Relaxed structures: Y6Sb3Te2Se

In Y6Sb3Te2Se, every Y atom was replaced by In or Er. Each began in the structure of Y6Sb3Te2Se, and the atoms and the lattice relaxed within its symmetry.

Y6Sb3Te2Se (C2/m), relaxed in LDA+SOC (our DFT code):
{"group": "C2/m", "cell": {"a": 13.371, "b": 5.979, "c": 8.468, "beta": 108.3}, "sites": [["Sb", "2b", 0, 0.5, 0], ["Sb", "4i", 0.1666, 0, 0.3334], ["Se", "2d", 0, 0.5, 0.5], ["Te", "4i", 0.1723, 0, 0.8375], ["Y", "2a", 0, 0, 0], ["Y", "2c", 0, 0, 0.5], ["Y", "4i", 0.1573, 0.5, 0.8146], ["Y", "4i", 0.1603, 0.5, 0.3402]]}

Y6Sb3Te2Se (C2/m), relaxed in r2SCAN+SOC (our DFT code):
{"group": "C2/m", "cell": {"a": 13.681, "b": 6.117, "c": 8.661, "beta": 108.27}, "sites": [["Sb", "2b", 0, 0.5, 0], ["Sb", "4i", 0.1665, 0, 0.3337], ["Se", "2d", 0, 0.5, 0.5], ["Te", "4i", 0.1715, 0, 0.8365], ["Y", "2a", 0, 0, 0], ["Y", "2c", 0, 0, 0.5], ["Y", "4i", 0.1574, 0.5, 0.815], ["Y", "4i", 0.1605, 0.5, 0.3399]]}

Y6Sb3Te2Se (C2/m), relaxed in TM (VASP):
{"group": "C2/m", "cell": {"a": 13.559, "b": 6.062, "c": 8.584, "beta": 108.27}, "sites": [["Sb", "2b", 0, 0.5, 0], ["Sb", "4i", 0.1665, 0, 0.3334], ["Se", "2d", 0, 0.5, 0.5], ["Te", "4i", 0.1723, 0, 0.8375], ["Y", "2a", 0, 0, 0], ["Y", "2c", 0, 0, 0.5], ["Y", "4i", 0.1573, 0.5, 0.8148], ["Y", "4i", 0.1606, 0.5, 0.3402]]}

In6Sb3Te2Se (C2/m), relaxed in PBEsol (VASP):
{"group": "C2/m", "cell": {"a": 13.402, "b": 6.06, "c": 8.524, "beta": 108.03}, "sites": [["In", "2a", 0, 0, 0], ["In", "2c", 0, 0, 0.5], ["In", "4i", 0.1603, 0.5, 0.34], ["In", "4i", 0.1605, 0.5, 0.8205], ["Sb", "2b", 0, 0.5, 0], ["Sb", "4i", 0.1662, 0, 0.3348], ["Se", "2d", 0, 0.5, 0.5], ["Te", "4i", 0.1685, 0, 0.8328]]}

In6Sb3Te2Se (C2/m), relaxed in LDA+SOC (our DFT code):
{"group": "C2/m", "cell": {"a": 13.276, "b": 6.001, "c": 8.444, "beta": 108.01}, "sites": [["In", "2a", 0, 0, 0], ["In", "2c", 0, 0, 0.5], ["In", "4i", 0.1601, 0.5, 0.34], ["In", "4i", 0.1605, 0.5, 0.8205], ["Sb", "2b", 0, 0.5, 0], ["Sb", "4i", 0.1661, 0, 0.335], ["Se", "2d", 0, 0.5, 0.5], ["Te", "4i", 0.1686, 0, 0.8329]]}

In6Sb3Te2Se (C2/m), relaxed in r2SCAN+SOC (our DFT code):
{"group": "C2/m", "cell": {"a": 13.516, "b": 6.115, "c": 8.605, "beta": 107.88}, "sites": [["In", "2a", 0, 0, 0], ["In", "2c", 0, 0, 0.5], ["In", "4i", 0.1602, 0.5, 0.3399], ["In", "4i", 0.1605, 0.5, 0.8204], ["Sb", "2b", 0, 0.5, 0], ["Sb", "4i", 0.1661, 0, 0.3353], ["Se", "2d", 0, 0.5, 0.5], ["Te", "4i", 0.1676, 0, 0.8318]]}

In6Sb3Te2Se (C2/m), relaxed in TM (VASP):
{"group": "C2/m", "cell": {"a": 13.351, "b": 6.042, "c": 8.506, "beta": 108.0}, "sites": [["In", "2a", 0, 0, 0], ["In", "2c", 0, 0, 0.5], ["In", "4i", 0.1601, 0.5, 0.34], ["In", "4i", 0.1603, 0.5, 0.8205], ["Sb", "2b", 0, 0.5, 0], ["Sb", "4i", 0.1661, 0, 0.3348], ["Se", "2d", 0, 0.5, 0.5], ["Te", "4i", 0.1687, 0, 0.8328]]}

In6Sb3Te2Se (C2/m), relaxed in HSE06 (our DFT code):
{"group": "C2/m", "cell": {"a": 13.46, "b": 6.103, "c": 8.579, "beta": 107.81}, "sites": [["In", "2a", 0, 0, 0], ["In", "2c", 0, 0, 0.5], ["In", "4i", 0.1603, 0.5, 0.3399], ["In", "4i", 0.1606, 0.5, 0.8207], ["Sb", "2b", 0, 0.5, 0], ["Sb", "4i", 0.1661, 0, 0.3352], ["Se", "2d", 0, 0.5, 0.5], ["Te", "4i", 0.1676, 0, 0.8318]]}

In6Sb3Te2Se (C2/m), held on the lattice of Y6Sb3Te2Se, relaxed in r2SCAN (our DFT code):
{"group": "C2/m", "cell": {"a": 13.682, "b": 6.118, "c": 8.663, "beta": 108.27}, "sites": [["In", "2a", 0, 0, 0], ["In", "2c", 0, 0, 0.5], ["In", "4i", 0.1601, 0.5, 0.3401], ["In", "4i", 0.1603, 0.5, 0.8205], ["Sb", "2b", 0, 0.5, 0], ["Sb", "4i", 0.166, 0, 0.3354], ["Se", "2d", 0, 0.5, 0.5], ["Te", "4i", 0.1672, 0, 0.8317]]}

In6Sb3Te2Se (C2/m), held on the lattice of Y6Sb3Te2Se, relaxed in PBEsol (VASP):
{"group": "C2/m", "cell": {"a": 13.499, "b": 6.034, "c": 8.547, "beta": 108.26}, "sites": [["In", "2a", 0, 0, 0], ["In", "2c", 0, 0, 0.5], ["In", "4i", 0.1601, 0.5, 0.3401], ["In", "4i", 0.1603, 0.5, 0.8205], ["Sb", "2b", 0, 0.5, 0], ["Sb", "4i", 0.1661, 0, 0.3349], ["Se", "2d", 0, 0.5, 0.5], ["Te", "4i", 0.1684, 0, 0.8329]]}

In6Sb3Te2Se (C2/m), held on the lattice of Y6Sb3Te2Se, relaxed in TM (VASP):
{"group": "C2/m", "cell": {"a": 13.56, "b": 6.062, "c": 8.584, "beta": 108.27}, "sites": [["In", "2a", 0, 0, 0], ["In", "2c", 0, 0, 0.5], ["In", "4i", 0.1599, 0.5, 0.8193], ["In", "4i", 0.1603, 0.5, 0.3396], ["Sb", "2b", 0, 0.5, 0], ["Sb", "4i", 0.166, 0, 0.3351], ["Se", "2d", 0, 0.5, 0.5], ["Te", "4i", 0.1683, 0, 0.8329]]}

In6Sb3Te2Se (C2/m), held on the lattice of Y6Sb3Te2Se, relaxed in HSE06 (our DFT code):
{"group": "C2/m", "cell": {"a": 13.628, "b": 6.091, "c": 8.633, "beta": 108.25}, "sites": [["In", "2a", 0, 0, 0], ["In", "2c", 0, 0, 0.5], ["In", "4i", 0.1602, 0.5, 0.3401], ["In", "4i", 0.1603, 0.5, 0.8204], ["Sb", "2b", 0, 0.5, 0], ["Sb", "4i", 0.1659, 0, 0.3354], ["Se", "2d", 0, 0.5, 0.5], ["Te", "4i", 0.1673, 0, 0.8317]]}
